Relaxed surfaces of HoBiSe3 (Pnma)

Miller indices refer to the conventional cell with roughly a = 10.1 Å, b = 4.1 Å, c = 13.9 Å. A slab's termination, or an adsorbate's site, needn't be the most stable one. Unless it was free, the lattice is the bulk crystal's, which may come from another functional.

A (001) slab (4 Bi, 4 Ho and 12 Se atoms), relaxed in r2SCAN+rVV10:
20
Lattice="4.0926 0 0 0 10.3885 0 0 0 27.7989" pbc="T T F"
Se 3.069 7.065 7.593
Bi 1.023 5.573 8.736
Se 1.023 10.293 8.823
Ho 3.069 8.78 9.883
Se 3.069 3.541 10.133
Ho 1.023 1.663 10.927
Se 1.023 6.96 11.049
Se 3.069 0.162 12.114
Bi 3.069 4.803 12.731
Se 1.023 3.104 13.442
Se 1.023 8.298 14.357
Bi 3.069 9.997 15.068
Se 3.069 5.357 15.685
Se 1.023 1.766 16.75
Ho 1.023 6.857 16.872
Se 3.069 8.736 17.666
Ho 3.069 3.585 17.916
Se 1.023 5.098 18.976
Bi 1.023 0.379 19.063
Se 3.069 1.87 20.206

A (001) slab (8 Bi, 8 Ho and 24 Se atoms), relaxed in r2SCAN+rVV10 with the first 22 atoms held:
40
Lattice="4.0926 0 0 0 10.3885 0 0 0 41.2334" pbc="T T F"
Se 1.023 3.136 13.412
Se 1.023 8.33 14.387
Bi 3.069 10.009 15.183
Se 3.069 5.429 15.651
Se 1.023 1.639 16.775
Ho 1.023 6.911 16.863
Ho 3.069 3.477 17.653
Se 3.069 8.75 17.741
Se 1.023 4.959 18.865
Bi 1.023 0.38 19.333
Se 3.069 2.058 20.129
Se 3.069 7.252 21.105
Bi 1.023 5.574 21.9
Se 1.023 10.153 22.368
Se 3.069 3.555 23.492
Ho 3.069 8.672 23.581
Ho 1.023 1.717 24.37
Se 1.023 6.833 24.458
Se 3.069 0.235 25.583
Bi 3.069 4.815 26.051
Se 1.023 3.136 26.846
Se 1.023 8.33 27.822
Se 3.069 7.095 7.588
Bi 1.023 5.598 8.715
Se 1.023 10.301 8.813
Ho 3.069 8.808 9.893
Se 3.069 3.545 10.099
Ho 1.023 1.652 10.935
Se 1.023 6.969 11.041
Se 3.069 0.172 12.127
Bi 3.069 4.814 12.648
Bi 3.069 10.008 28.586
Se 3.069 5.366 29.107
Se 1.023 1.775 30.192
Ho 1.023 6.847 30.299
Se 3.069 8.739 31.135
Ho 3.069 3.614 31.34
Se 1.023 5.107 32.42
Bi 1.023 0.404 32.519
Se 3.069 1.9 33.646
